Relaxed structures from a DFT study of Cr on Al's site in YAl3N4 (Cm)

They can include metastable forms and reference structures, such as a clean host or a free molecule. Learned potentials proposed many of the starting structures, and made any amorphous part.

A periodic cell (Al26CrN36Y9, charge +2, net moment 1 μB), relaxed in HSE06:
72
Lattice="0 -9.8123 0 9.1326 0 5.0285 -8.6343 -4.9061 5.0669" pbc="T T T"
Y 0.005 -9.816 0.018
N 0.151 -8.18 1.339
N 0.15 -1.639 1.339
N 0.14 -4.908 1.351
Al 1.855 -8.165 2.082
Al 1.858 -4.907 2.069
Al 1.854 -1.65 2.081
Al -1.338 -8.188 2.442
Al -1.362 -4.911 2.429
Al -1.338 -1.635 2.444
N -1.221 -9.817 3.428
N 4.724 -8.186 3.413
N -1.251 -6.551 3.437
N 4.708 -4.908 3.422
N -1.25 -3.274 3.438
N 4.723 -1.629 3.413
N -4.631 -9.812 3.95
N 1.28 -4.907 3.942
N 1.282 -8.166 3.961
N -4.614 -6.539 3.974
N -4.616 -3.274 3.974
N 1.281 -1.646 3.96
Al 0.391 -6.53 4.377
Al 0.391 -3.284 4.382
Al -5.514 -11.442 4.478
Al 0.39 -9.813 4.457
Al -5.515 -8.183 4.48
Al 6.305 -8.116 4.459
Al -5.509 -4.907 4.492
Al 6.312 -4.907 4.464
Al 6.305 -1.697 4.458
Y -2.711 -9.813 5.029
Y 3.215 -8.168 5.04
Y 3.208 -4.91 5.035
Y 3.214 -1.65 5.04
Y -8.619 -11.439 5.069
Y -8.62 -8.189 5.068
Y -2.7 -6.529 5.067
Y -2.702 -3.278 5.065
N -2.567 -11.455 6.374
N 3.348 -9.816 6.363
N -2.568 -8.167 6.373
N 3.352 -6.539 6.387
N 3.353 -3.28 6.384
N -5.816 -11.448 6.52
N 0.096 -9.811 6.515
N -5.816 -8.178 6.521
N 6.032 -8.185 6.457
N -5.784 -4.907 6.531
N -2.432 -4.903 6.519
N 6.016 -4.908 6.488
N 6.033 -1.63 6.457
N 0.048 -6.452 6.569
N 0.053 -3.361 6.564
Al 5.055 -9.815 7.106
Al 5.068 -6.539 7.12
Al 5.067 -3.277 7.12
Al -0.891 -11.411 7.162
Al -0.893 -8.212 7.162
Cr -0.834 -4.906 7.162
Al -4.055 -11.439 7.491
Al 1.887 -9.817 7.496
Al -4.055 -8.19 7.491
Al 1.938 -6.537 7.554
Al -4.095 -4.908 7.551
Al 1.937 -3.282 7.55
N 2 -11.452 8.483
N 2 -8.181 8.483
N 2 -4.909 8.526
N -1.396 -4.907 8.889
N -1.421 -11.437 9.01
N -1.422 -8.189 9.01

A periodic cell (Al26CrN36Y9, charge +1, net moment 2 μB), relaxed in HSE06:
72
Lattice="0 -9.8123 0 9.1326 0 5.0285 -8.6343 -4.9061 5.0669" pbc="T T T"
Y 0.009 -0.002 0.006
N 0.156 -8.175 1.333
N 0.143 -4.907 1.337
N 0.156 -1.641 1.332
Al 1.864 -8.169 2.073
Al 1.856 -4.906 2.066
Al 1.863 -1.642 2.072
Al -1.332 -8.183 2.437
Al -1.346 -4.91 2.433
Al -1.331 -1.636 2.438
N -1.213 -9.816 3.423
N 4.713 -8.175 3.413
N -1.232 -6.549 3.435
N 4.713 -4.907 3.415
N -1.232 -3.272 3.435
N 4.712 -1.638 3.414
N 1.292 -8.172 3.947
N 1.288 -4.905 3.939
N 1.29 -1.638 3.946
N -4.625 -9.811 3.951
N -4.622 -6.536 3.962
N -4.623 -3.274 3.961
Al 0.399 -9.811 4.45
Al 6.316 -8.15 4.444
Al 0.401 -6.539 4.413
Al 6.322 -4.905 4.447
Al 0.4 -3.273 4.413
Al 6.316 -1.66 4.444
Al -5.515 -11.442 4.471
Al -5.515 -8.18 4.471
Al -5.519 -4.906 4.471
Y -2.702 -9.811 5.03
Y 3.219 -8.172 5.032
Y 3.217 -4.909 5.025
Y 3.217 -1.644 5.031
Y -2.702 -6.527 5.051
Y -2.704 -3.28 5.05
N -2.566 -11.454 6.369
N 3.356 -9.815 6.363
N -2.567 -8.167 6.369
N 3.361 -6.539 6.373
N 3.361 -3.278 6.372
N -5.813 -11.445 6.511
N 0.101 -9.811 6.502
N -5.813 -8.179 6.512
N 6.032 -8.179 6.47
N 0.095 -6.527 6.522
N -5.784 -4.906 6.516
N -2.461 -4.903 6.466
N 6.027 -4.906 6.484
N 0.096 -3.284 6.52
N 6.033 -1.633 6.471
Al -0.874 -11.425 7.138
Al 5.063 -9.813 7.106
Al -0.874 -8.196 7.138
Al 5.07 -6.54 7.112
Cr -0.798 -4.904 7.137
Al 5.07 -3.273 7.112
Al -4.048 -11.442 7.489
Al 1.886 -9.815 7.486
Al -4.048 -8.185 7.489
Al 1.913 -6.547 7.509
Al -4.046 -4.907 7.535
Al 1.914 -3.27 7.509
N 2.003 -11.449 8.475
N 2.003 -8.181 8.475
N 1.986 -4.909 8.484
N -1.419 -11.442 8.998
N -1.42 -8.179 8.998
N -1.416 -4.905 8.964
Y 0.511 -11.442 10.085
Y 0.511 -8.185 10.084

A periodic cell (Al26CrN36Y9, net moment 3 μB), relaxed in HSE06:
72
Lattice="0 -9.8123 0 9.1326 0 5.0285 -8.6343 -4.9061 5.0669" pbc="T T T"
N 0.147 -8.174 1.325
N 0.15 -4.906 1.321
N 0.146 -1.64 1.326
Al 1.859 -8.178 2.064
Al 1.859 -4.905 2.063
Al 1.858 -1.633 2.064
Al -1.332 -8.173 2.446
Al -1.328 -4.909 2.436
Al -1.332 -1.645 2.447
N -1.215 -9.815 3.425
N 4.685 -8.161 3.435
N -1.216 -6.54 3.435
N 4.719 -4.907 3.408
N -1.218 -3.279 3.437
N 4.684 -1.653 3.436
N 1.296 -8.184 3.918
N 1.308 -4.904 3.926
N 1.294 -1.627 3.919
N -4.624 -9.811 3.961
N 7.129 -9.809 4.017
N -4.622 -6.528 3.971
N -4.623 -3.281 3.971
Al 0.404 -9.811 4.434
Al 0.416 -6.546 4.434
Al 6.333 -4.905 4.433
Al 0.414 -3.266 4.435
Al -5.511 -11.449 4.471
Al -5.511 -8.173 4.471
Al 6.296 -8.163 4.471
Al -5.536 -4.906 4.471
Al 6.296 -1.645 4.471
Y -2.698 -9.812 5.039
Y 9.1 -9.813 5.029
Y 3.196 -8.17 5.042
Y 3.23 -4.908 5.024
Y 3.194 -1.646 5.042
Y -2.689 -6.519 5.063
Y -2.692 -3.293 5.064
N -2.561 -11.457 6.376
N 3.365 -9.814 6.369
N -2.561 -8.167 6.376
N 0.168 -6.595 6.428
N 3.377 -6.532 6.377
N 3.377 -3.284 6.377
N 0.167 -3.218 6.431
N -5.813 -11.447 6.503
N 0.112 -9.812 6.494
N -5.813 -8.176 6.503
N 6.025 -8.165 6.51
N -5.807 -4.906 6.51
N -2.536 -4.907 6.472
N 6.04 -4.906 6.486
N 6.027 -1.646 6.51
Al -0.846 -11.444 7.113
Al 5.068 -9.812 7.118
Al -0.846 -8.179 7.112
Al 5.076 -6.536 7.125
Al 5.075 -3.276 7.125
Cr -0.786 -4.905 7.163
Al -4.045 -11.448 7.493
Al 1.889 -9.815 7.485
Al -4.045 -8.179 7.493
Al 1.892 -6.554 7.471
Al -4.053 -4.908 7.545
Al 1.892 -3.264 7.472
N 2.009 -11.451 8.47
N 2.009 -8.179 8.47
N 1.95 -4.909 8.464
N -1.416 -11.453 8.991
N -1.417 -8.167 8.991
Y 0.511 -11.45 10.076
Y 0.511 -8.176 10.075

A periodic cell (Al26CrN36Y9, charge -1, net moment 4 μB), relaxed in HSE06:
72
Lattice="0 -9.8123 0 9.1326 0 5.0285 -8.6343 -4.9061 5.0669" pbc="T T T"
N 0.134 -8.153 1.332
N 0.149 -4.885 1.334
N 0.13 -1.622 1.33
Al 1.847 -8.169 2.068
Al 1.853 -4.887 2.086
Al 1.843 -1.609 2.068
Al -1.341 -8.154 2.458
Al -1.321 -4.89 2.461
Al -1.34 -1.628 2.462
N -1.219 -9.794 3.442
N -1.205 -6.522 3.441
N 4.702 -4.899 3.439
N 4.669 -8.155 3.458
N -1.21 -3.258 3.451
N 4.664 -1.646 3.469
N 1.293 -11.407 3.907
N 1.297 -8.179 3.908
N 1.304 -4.886 3.947
N -4.626 -13.08 3.998
N -4.627 -9.797 3.987
N -4.638 -6.517 3.989
N 7.097 -9.788 4.133
Al 0.402 -9.793 4.447
Al -5.514 -11.438 4.496
Al -5.517 -8.162 4.494
Al 6.287 -8.154 4.497
Al 0.416 -6.548 4.456
Al -5.547 -4.893 4.481
Al 6.322 -4.89 4.455
Al 0.414 -3.226 4.47
Al 6.285 -1.62 4.498
Y 9.09 -9.791 5.03
Y 3.167 -11.445 5.067
Y -2.7 -9.817 5.064
Y 3.177 -8.163 5.058
Y -2.693 -6.538 5.072
Y 3.217 -4.889 5.056
Y -2.682 -3.295 5.096
N 0.23 -12.881 6.409
N -2.568 -11.448 6.409
N 3.356 -9.8 6.392
N -2.575 -8.182 6.406
N 0.213 -6.705 6.395
N 3.379 -6.524 6.391
N -2.64 -4.931 6.428
N 3.383 -3.267 6.403
N -5.819 -11.431 6.525
N 0.105 -9.796 6.513
N -5.82 -8.159 6.523
N -5.845 -4.891 6.511
N 6.038 -4.891 6.514
N 6.009 -8.142 6.553
N 6.014 -1.637 6.554
Al -0.834 -11.434 7.119
Al 5.061 -9.797 7.142
Al -0.844 -8.171 7.116
Al 5.067 -6.521 7.15
Cr -0.801 -4.965 7.212
Al 5.072 -3.26 7.156
Al -4.05 -11.442 7.52
Al 1.874 -9.804 7.503
Al -4.052 -8.167 7.522
Al 1.874 -6.563 7.466
Al -4.077 -4.905 7.543
Al 1.863 -3.231 7.465
N 1.933 -4.9 8.447
N 2.012 -11.432 8.502
N 2.009 -8.173 8.495
N -1.429 -11.433 9.014
N -1.432 -8.155 9.012
Y 0.499 -11.428 10.089
Y 0.497 -8.158 10.085

A periodic cell (Al26CrN36Y9, charge -2, net moment 5 μB), relaxed in HSE06:
72
Lattice="0 -9.8123 0 9.1326 0 5.0285 -8.6343 -4.9061 5.0669" pbc="T T T"
N 0.126 -8.203 1.284
N 0.17 -4.906 1.316
N 0.126 -1.61 1.283
Al 1.827 -8.201 2.049
Al 1.827 -1.61 2.048
Al 1.868 -4.905 2.076
Al -1.329 -8.183 2.433
Al -1.304 -4.908 2.441
Al -1.329 -1.633 2.433
Al 4.504 -0.003 2.484
N -1.221 -9.814 3.441
N -1.176 -6.541 3.404
N 4.704 -4.909 3.433
N -1.178 -3.274 3.403
N 4.643 -8.154 3.484
N 4.643 -1.663 3.485
N 1.284 -8.2 3.883
N 1.329 -4.903 3.937
N 1.284 -1.608 3.883
N -4.619 -9.811 3.988
N -4.584 -6.552 3.998
N -4.58 -3.259 4
N 7.05 -9.809 4.166
Al 0.398 -9.811 4.436
Al 6.328 -4.906 4.448
Al -5.495 -11.457 4.493
Al -5.497 -8.168 4.494
Al 6.273 -8.176 4.501
Al 0.423 -6.558 4.455
Al -5.464 -4.905 4.517
Al 0.422 -3.251 4.456
Al 6.274 -1.632 4.499
Y 3.142 -11.46 5.072
Y -2.696 -9.818 5.071
Y 3.142 -8.166 5.072
Y -2.635 -6.53 5.078
Y 3.236 -4.908 5.061
Y -2.628 -3.289 5.082
N 0.27 -12.861 6.386
N -2.566 -11.446 6.42
N 3.362 -9.813 6.391
N -2.566 -8.186 6.418
N 0.276 -6.77 6.382
N 3.403 -6.535 6.397
N -2.813 -4.911 6.356
N 3.404 -3.279 6.398
N -5.819 -11.453 6.518
N 0.114 -9.813 6.518
N -5.817 -8.17 6.518
N -5.863 -4.905 6.53
N 6.051 -4.906 6.505
N 6.014 -8.159 6.562
N 6.016 -1.653 6.559
Al -0.823 -11.453 7.116
Al 5.069 -9.812 7.139
Al -0.824 -8.172 7.116
Cr -0.851 -4.926 7.147
Al 5.087 -6.541 7.16
Al 5.088 -3.27 7.161
Al -4.051 -11.463 7.523
Al 1.885 -9.816 7.509
Al -4.05 -8.168 7.523
Al 1.885 -6.548 7.474
Al 1.884 -3.27 7.473
N 2.028 -11.45 8.499
N 2.027 -8.181 8.499
N 2.08 -4.908 8.476
N -1.426 -11.451 9.015
N -1.428 -8.172 9.015
Y 0.452 -4.906 9.976
Y 0.507 -11.453 10.077
Y 0.505 -8.172 10.076

A periodic cell (Al26CrN36Y9, charge -3, net moment 4 μB), relaxed in HSE06:
72
Lattice="0 -9.8123 0 9.1326 0 5.0285 -8.6343 -4.9061 5.0669" pbc="T T T"
N 0.131 -8.181 1.276
N 0.158 -4.839 1.276
N 0.139 -1.596 1.296
Al 1.836 -8.208 2.023
Al 1.85 -4.867 2.046
Al 1.836 -1.607 2.034
Al -1.341 -8.167 2.394
Al -1.314 -4.875 2.4
Al -1.312 -1.621 2.43
N -1.196 -6.513 3.331
N -1.218 -9.787 3.432
N -1.178 -3.261 3.418
N 4.618 -8.159 3.493
N 4.656 -4.944 3.46
N 4.662 -1.677 3.477
N 1.307 -8.207 3.846
N 1.321 -4.887 3.901
N 1.292 -1.596 3.882
N -4.51 -13.046 4.022
N -4.592 -9.811 3.984
N -4.561 -6.541 4.032
N 7.121 -3.34 3.961
N 7.012 -9.773 4.183
Al 0.416 -6.564 4.336
Al 0.405 -9.792 4.423
Al -5.472 -11.452 4.491
Al -5.482 -8.168 4.495
Al 6.25 -8.156 4.521
Al -5.43 -4.877 4.528
Al 6.288 -4.943 4.475
Al 0.435 -3.235 4.451
Al 6.295 -1.644 4.49
Y -8.604 -11.421 5.05
Y 3.163 -11.44 5.049
Y -2.68 -9.859 5.071
Y 3.119 -8.124 5.109
Y -2.58 -6.576 5.076
Y 3.19 -4.897 5.1
Y -2.574 -3.328 5.136
N 0.175 -6.788 6.192
N 0.267 -12.882 6.392
N 3.377 -9.805 6.375
N -2.592 -8.234 6.415
N -2.714 -4.975 6.401
N 3.424 -3.236 6.392
N -2.566 -11.472 6.451
N -5.827 -11.441 6.497
N 0.118 -9.818 6.523
N -5.799 -8.163 6.523
N 3.316 -6.505 6.47
N -5.821 -4.901 6.532
N 6.015 -4.905 6.518
N 5.979 -8.136 6.562
N 6.034 -1.643 6.564
Al -0.814 -11.464 7.134
Al 5.077 -9.806 7.135
Al -0.845 -8.17 7.122
Al 5.032 -6.523 7.19
Al 5.103 -3.252 7.17
Cr -0.818 -5.33 7.342
Al -4.08 -11.471 7.528
Al 1.907 -9.819 7.509
Al -4.053 -8.195 7.538
Al 1.904 -3.234 7.475
Al 1.708 -6.506 7.569
Al -4.088 -4.92 7.559
N 2.053 -11.435 8.495
N 2.072 -8.228 8.49
N 2.153 -4.794 8.505
N -1.426 -11.463 9.034
Y 0.472 -4.916 9.93
Y 0.468 -8.091 9.965

A periodic cell (Al26CrN36Y9, charge +3), relaxed in DD-RSH-CAM:
72
Lattice="0 -9.8123 0 9.1326 0 5.0285 -8.6343 -4.9061 5.0669" pbc="T T T"
N 0.17 -8.185 1.323
N 0.171 -1.634 1.324
N 0.175 -4.908 1.356
Al 2 -4.908 1.913
Al 1.94 -8.228 1.978
Al 1.943 -1.582 1.976
Al -1.471 -4.908 2.291
Al -1.414 -1.591 2.349
Al -1.412 -8.225 2.351
Al 4.587 -9.812 2.542
N -1.298 -6.544 3.275
N -1.298 -3.271 3.271
N -1.251 -9.815 3.384
N 4.663 -4.907 3.422
N 4.684 -8.17 3.457
N 4.682 -1.644 3.454
Al 0.474 -6.533 3.637
Al 0.477 -3.273 3.619
N 1.35 -4.903 3.746
N 1.301 -8.178 3.832
N 1.303 -1.628 3.828
N -4.583 -9.814 3.963
N 7.095 -9.816 4.007
N -4.521 -6.547 4.004
N 7.154 -6.508 4.037
N -4.517 -3.265 4.005
N 7.155 -3.305 4.036
Al 0.381 -9.812 4.325
Al -5.45 -11.446 4.481
Al -5.448 -8.183 4.484
Al 6.239 -8.1 4.527
Al -5.388 -4.904 4.545
Al 6.241 -4.907 4.503
Al 6.238 -1.714 4.525
Y 3.154 -4.909 5.049
Y 3.151 -11.473 5.063
Y -2.673 -9.814 5.063
Y 3.152 -8.159 5.063
Y -2.584 -6.522 5.061
Y -2.579 -3.288 5.059
N -2.541 -11.479 6.395
N 3.317 -9.816 6.361
N -2.542 -8.146 6.394
N 3.315 -6.527 6.415
N 3.31 -3.292 6.416
N -5.769 -11.471 6.479
N -5.768 -8.156 6.479
N 5.971 -8.184 6.476
N -5.689 -4.906 6.52
N 5.936 -4.907 6.471
N 5.97 -1.63 6.475
N 0.087 -9.812 6.603
N -2.4 -4.904 6.552
Al 5.014 -9.813 7.117
Al 5.037 -6.541 7.141
Al 5.033 -3.275 7.142
N -0.028 -13.274 7.184
N -0.037 -6.348 7.18
Al -0.938 -11.399 7.288
Al -0.94 -8.23 7.287
Cr -0.916 -4.906 7.406
Al -4.035 -11.456 7.509
Al 1.899 -9.816 7.533
Al -4.036 -8.173 7.509
Al 2.024 -6.507 7.699
Al 2.003 -3.312 7.689
N 2.057 -11.444 8.532
N 2.058 -8.187 8.533
N 2.151 -4.908 8.659
Y 0.515 -11.443 10.077
Y 0.514 -8.186 10.077
Y 0.501 -4.908 10.06

A periodic cell (Al26CrN36Y9, charge +2, net moment 1 μB), relaxed in DD-RSH-CAM:
72
Lattice="0 -9.8123 0 9.1326 0 5.0285 -8.6343 -4.9061 5.0669" pbc="T T T"
Y 0.007 -9.814 0.012
N 0.155 -8.183 1.337
N 0.138 -4.909 1.341
N 0.155 -1.635 1.335
Al 1.856 -8.166 2.082
Al 1.852 -4.908 2.065
Al 1.855 -1.651 2.083
Al -1.331 -8.187 2.439
Al -1.357 -4.907 2.427
Al -1.33 -1.628 2.439
N -1.217 -9.814 3.43
N 4.725 -8.181 3.418
N -1.249 -6.548 3.432
N 4.703 -4.906 3.425
N -1.249 -3.268 3.432
N 4.724 -1.63 3.417
N 1.282 -4.909 3.939
N -4.629 -9.815 3.951
N 1.284 -8.167 3.962
N -4.61 -6.54 3.977
N -4.612 -3.275 3.975
N 1.281 -1.649 3.962
Al 0.39 -6.53 4.362
Al 0.39 -3.288 4.365
Al -5.515 -11.444 4.474
Al 0.391 -9.814 4.454
Al -5.512 -8.184 4.475
Al 6.303 -8.114 4.458
Al -5.504 -4.908 4.491
Al 6.304 -4.908 4.461
Al 6.302 -1.702 4.458
Y -2.712 -9.809 5.028
Y 3.215 -8.176 5.041
Y 3.204 -4.91 5.036
Y 3.213 -1.645 5.04
Y -8.622 -11.452 5.068
Y -8.624 -8.182 5.067
Y -2.695 -6.528 5.064
Y -2.698 -3.283 5.062
N -2.572 -11.455 6.369
N 3.349 -9.817 6.361
N -2.573 -8.168 6.37
N 3.352 -6.54 6.382
N 3.351 -3.28 6.381
N -5.818 -11.447 6.522
N 0.091 -9.812 6.523
N -5.819 -8.181 6.522
N 6.03 -8.183 6.46
N -5.78 -4.909 6.536
N -2.439 -4.904 6.509
N 6.017 -4.908 6.49
N 6.031 -1.632 6.461
N 0.045 -6.454 6.579
N 0.049 -3.361 6.573
Al 5.052 -9.814 7.105
Al 5.063 -6.536 7.122
Al 5.062 -3.281 7.121
Al -0.905 -11.41 7.167
Al -0.906 -8.215 7.168
Cr -0.841 -4.907 7.167
Al -4.053 -11.437 7.49
Al 1.893 -9.813 7.495
Al -4.054 -8.188 7.491
Al 1.95 -6.533 7.559
Al -4.088 -4.905 7.559
Al 1.947 -3.283 7.558
N 2.001 -11.449 8.485
N 2.002 -8.178 8.487
N 2.013 -4.908 8.532
N -1.391 -4.909 8.896
N -1.425 -11.434 9.014
N -1.426 -8.192 9.015

A periodic cell (Al26CrN36Y9, charge +1, net moment 2 μB), relaxed in DD-RSH-CAM:
72
Lattice="0 -9.8123 0 9.1326 0 5.0285 -8.6343 -4.9061 5.0669" pbc="T T T"
Y 0.018 -0.002 0.012
N 0.156 -8.173 1.333
N 0.143 -4.908 1.333
N 0.156 -1.643 1.332
Al 1.86 -8.167 2.075
Al 1.853 -4.906 2.065
Al 1.86 -1.644 2.074
Al -1.327 -8.183 2.438
Al -1.34 -4.91 2.433
Al -1.327 -1.636 2.439
N -1.21 -9.816 3.424
N 4.718 -8.178 3.414
N -1.226 -6.548 3.434
N 4.715 -4.907 3.417
N -1.227 -3.272 3.434
N 4.717 -1.635 3.415
N 1.292 -8.171 3.949
N 1.288 -4.905 3.938
N 1.29 -1.639 3.948
N -4.625 -9.811 3.952
N -4.625 -6.538 3.959
N -4.626 -3.273 3.958
Al 0.399 -9.811 4.447
Al 6.318 -8.151 4.443
Al 0.401 -6.538 4.411
Al 6.321 -4.905 4.445
Al 0.4 -3.274 4.411
Al 6.318 -1.658 4.442
Al -5.517 -11.442 4.468
Al -5.517 -8.181 4.468
Al -5.517 -4.906 4.469
Y -2.702 -9.812 5.032
Y 3.221 -8.172 5.03
Y -2.705 -6.532 5.043
Y 3.215 -4.909 5.025
Y -2.707 -3.276 5.042
Y 3.219 -1.644 5.03
N -2.567 -11.455 6.368
N 3.354 -9.815 6.362
N -2.568 -8.167 6.368
N 3.358 -6.54 6.37
N -2.468 -4.904 6.448
N 3.358 -3.277 6.369
N -5.813 -11.445 6.516
N 0.099 -9.811 6.507
N -5.813 -8.179 6.516
N 6.031 -8.18 6.474
N 0.089 -6.52 6.531
N -5.788 -4.906 6.52
N 6.025 -4.906 6.489
N 0.09 -3.29 6.53
N 6.032 -1.632 6.475
Al -0.879 -11.426 7.139
Al 5.058 -9.813 7.107
Al -0.879 -8.195 7.139
Al 5.065 -6.54 7.109
Cr -0.813 -4.904 7.138
Al 5.064 -3.273 7.109
Al -4.042 -11.443 7.492
Al 1.889 -9.815 7.487
Al -4.043 -8.184 7.492
Al 1.917 -6.546 7.511
Al -4.039 -4.907 7.53
Al 1.918 -3.271 7.511
N 2.006 -11.449 8.476
N 2.005 -8.181 8.476
N 1.991 -4.908 8.487
N -1.419 -11.442 8.998
N -1.42 -8.179 8.999
N -1.406 -4.905 8.965
Y 0.511 -11.443 10.083
Y 0.51 -8.185 10.083

A periodic cell (Al26CrN36Y9, net moment 3 μB), relaxed in DD-RSH-CAM:
72
Lattice="0 -9.8123 0 9.1326 0 5.0285 -8.6343 -4.9061 5.0669" pbc="T T T"
Y -0.018 -9.813 0.017
N 0.147 -8.169 1.331
N 0.149 -4.907 1.318
N 0.147 -1.646 1.331
Al 1.857 -8.176 2.068
Al 1.854 -4.905 2.064
Al 1.857 -1.636 2.068
Al -1.329 -8.171 2.449
Al -1.323 -4.909 2.437
Al -1.329 -1.647 2.45
N -1.211 -9.815 3.425
N 4.697 -8.167 3.433
N -1.212 -6.54 3.436
N 4.721 -4.907 3.413
N -1.213 -3.28 3.438
N 4.696 -1.648 3.434
N 1.299 -8.184 3.922
N 1.306 -4.904 3.928
N 1.297 -1.627 3.923
N -4.625 -9.81 3.962
N 7.144 -9.807 4.035
N -4.632 -6.529 3.965
N -4.633 -3.28 3.965
Al 0.405 -9.811 4.432
Al 0.414 -6.549 4.435
Al 6.332 -4.904 4.432
Al 0.412 -3.264 4.436
Al -5.515 -11.447 4.469
Al -5.515 -8.174 4.469
Al 6.3 -8.165 4.474
Al -5.539 -4.906 4.465
Al 6.301 -1.642 4.474
Y -2.698 -9.813 5.04
Y 3.203 -8.172 5.036
Y 3.226 -4.908 5.023
Y 3.201 -1.643 5.036
Y -2.697 -6.526 5.052
Y -2.7 -3.287 5.053
N -2.561 -11.456 6.374
N 3.362 -9.814 6.367
N -2.561 -8.17 6.374
N 0.163 -6.598 6.43
N 3.371 -6.535 6.371
N -2.539 -4.907 6.437
N 3.371 -3.28 6.371
N 0.16 -3.217 6.435
N -5.812 -11.446 6.509
N 0.111 -9.812 6.497
N -5.812 -8.177 6.509
N 6.022 -8.165 6.517
N -5.814 -4.906 6.512
N 6.036 -4.905 6.492
N 6.023 -1.646 6.516
Al -0.85 -11.44 7.111
Al 5.062 -9.812 7.12
Al -0.849 -8.183 7.109
Al 5.066 -6.536 7.121
Al 5.066 -3.275 7.121
Cr -0.78 -4.907 7.172
Al -4.037 -11.449 7.496
Al 1.892 -9.815 7.485
Al -4.037 -8.179 7.496
Al 1.894 -6.558 7.47
Al -4.037 -4.908 7.528
Al 1.894 -3.26 7.471
N 2.009 -11.449 8.472
N 2.009 -8.181 8.471
N 1.944 -4.909 8.461
N -1.416 -11.452 8.992
N -1.416 -8.166 8.991
Y 0.51 -11.451 10.076
Y 0.51 -8.175 10.075

A periodic cell (Al26CrN36Y9, charge -1, net moment 4 μB), relaxed in DD-RSH-CAM:
72
Lattice="0 -9.8123 0 9.1326 0 5.0285 -8.6343 -4.9061 5.0669" pbc="T T T"
N 0.133 -8.151 1.333
N 0.15 -4.887 1.331
N 0.129 -1.628 1.332
Al 1.842 -8.169 2.071
Al 1.85 -4.888 2.089
Al 1.839 -1.612 2.072
Al -1.336 -8.153 2.46
Al -1.312 -4.891 2.465
Al -1.336 -1.629 2.464
N -1.216 -9.794 3.446
N -1.202 -6.523 3.446
N 4.706 -4.898 3.443
N 4.677 -8.156 3.459
N -1.205 -3.259 3.453
N 4.673 -1.642 3.471
N 1.299 -8.181 3.909
N 1.296 -1.595 3.908
N -4.635 -13.078 3.991
N -4.625 -9.798 3.99
N -4.65 -6.519 3.982
N 1.303 -4.887 3.951
N 7.104 -9.79 4.158
Al 0.405 -9.795 4.444
Al -5.517 -11.437 4.494
Al -5.52 -8.165 4.491
Al 6.29 -8.159 4.502
Al 0.416 -6.554 4.459
Al -5.551 -4.892 4.475
Al 6.324 -4.892 4.453
Al 0.415 -3.222 4.47
Al 6.288 -1.618 4.504
Y 9.1 -9.794 5.039
Y 3.168 -11.444 5.063
Y -2.7 -9.815 5.069
Y 3.178 -8.169 5.056
Y -2.708 -6.542 5.062
Y 3.215 -4.886 5.055
Y -2.695 -3.284 5.081
N 0.242 -12.866 6.408
N -2.565 -11.448 6.408
N 3.356 -9.802 6.39
N -2.571 -8.179 6.405
N 0.224 -6.719 6.397
N 3.377 -6.526 6.382
N -2.677 -4.925 6.392
N 3.381 -3.265 6.394
N -5.818 -11.433 6.53
N 0.104 -9.794 6.517
N -5.818 -8.16 6.528
N -5.859 -4.892 6.511
N 6.038 -4.891 6.522
N 6.006 -8.141 6.564
N 6.012 -1.638 6.564
Al -0.83 -11.429 7.114
Al 5.055 -9.798 7.146
Al -0.84 -8.174 7.113
Al 5.059 -6.522 7.146
Cr -0.811 -4.948 7.205
Al 5.063 -3.259 7.152
Al -4.04 -11.442 7.523
Al 1.878 -9.803 7.503
Al -4.041 -8.165 7.525
Al 1.881 -6.568 7.464
Al -4.081 -4.904 7.535
Al 1.872 -3.224 7.464
N 1.931 -4.899 8.443
N 2.013 -11.427 8.505
N 2.01 -8.176 8.499
N -1.426 -11.436 9.013
N -1.428 -8.155 9.013
Y 0.498 -11.432 10.088
Y 0.497 -8.158 10.084

A periodic cell (Al26CrN36Y9, charge -2, net moment 5 μB), relaxed in DD-RSH-CAM:
72
Lattice="0 -9.8123 0 9.1326 0 5.0285 -8.6343 -4.9061 5.0669" pbc="T T T"
N 0.124 -8.2 1.285
N 0.17 -4.907 1.315
N 0.123 -1.614 1.285
Al 1.821 -1.61 2.049
Al 1.822 -8.202 2.052
Al 1.864 -4.905 2.08
Al -1.325 -8.179 2.437
Al -1.296 -4.908 2.447
Al -1.326 -1.635 2.438
N -1.218 -9.812 3.443
N -1.172 -6.539 3.413
N 4.71 -4.908 3.436
N -1.174 -3.275 3.411
N 4.65 -8.156 3.484
N 4.65 -1.66 3.485
N 1.289 -8.202 3.883
N 1.33 -4.903 3.941
N 1.289 -1.607 3.881
N -4.593 -13.07 3.994
N -4.617 -9.811 3.992
N -4.595 -6.555 3.991
N 7.05 -9.81 4.199
Al 0.401 -9.811 4.431
Al 6.331 -4.907 4.445
Al -5.498 -11.454 4.491
Al -5.501 -8.17 4.491
Al 6.275 -8.178 4.505
Al 0.426 -6.565 4.461
Al -5.472 -4.907 4.507
Al 0.423 -3.245 4.459
Al 6.275 -1.631 4.504
Y 3.141 -11.457 5.07
Y -2.694 -9.819 5.075
Y 3.143 -8.17 5.07
Y -2.65 -6.533 5.068
Y 3.235 -4.909 5.06
Y -2.643 -3.285 5.071
N -2.85 -4.911 6.324
N 0.291 -12.836 6.382
N -2.562 -11.448 6.417
N 3.362 -9.813 6.39
N -2.562 -8.184 6.414
N 0.295 -6.795 6.38
N 3.406 -6.537 6.388
N 3.404 -3.278 6.39
N -5.818 -11.454 6.523
N 0.111 -9.812 6.522
N -5.815 -8.17 6.523
N -5.877 -4.905 6.527
N 6.052 -4.904 6.513
N 6.012 -8.159 6.572
N 6.014 -1.654 6.569
Al -0.818 -11.451 7.109
Al 5.064 -9.813 7.143
Al -0.819 -8.175 7.109
Al 5.082 -6.542 7.157
Cr -0.863 -4.922 7.151
Al 5.081 -3.269 7.16
Al -4.041 -11.462 7.524
Al 1.889 -9.815 7.507
Al -4.039 -8.167 7.524
Al 1.895 -6.556 7.468
Al -4.136 -4.908 7.542
Al 1.892 -3.261 7.469
N 2.029 -11.445 8.504
N 2.028 -8.184 8.503
N 2.068 -4.908 8.47
N -1.421 -11.452 9.012
N -1.424 -8.171 9.013
Y 0.453 -4.906 9.985
Y 0.505 -11.455 10.077
Y 0.505 -8.171 10.077
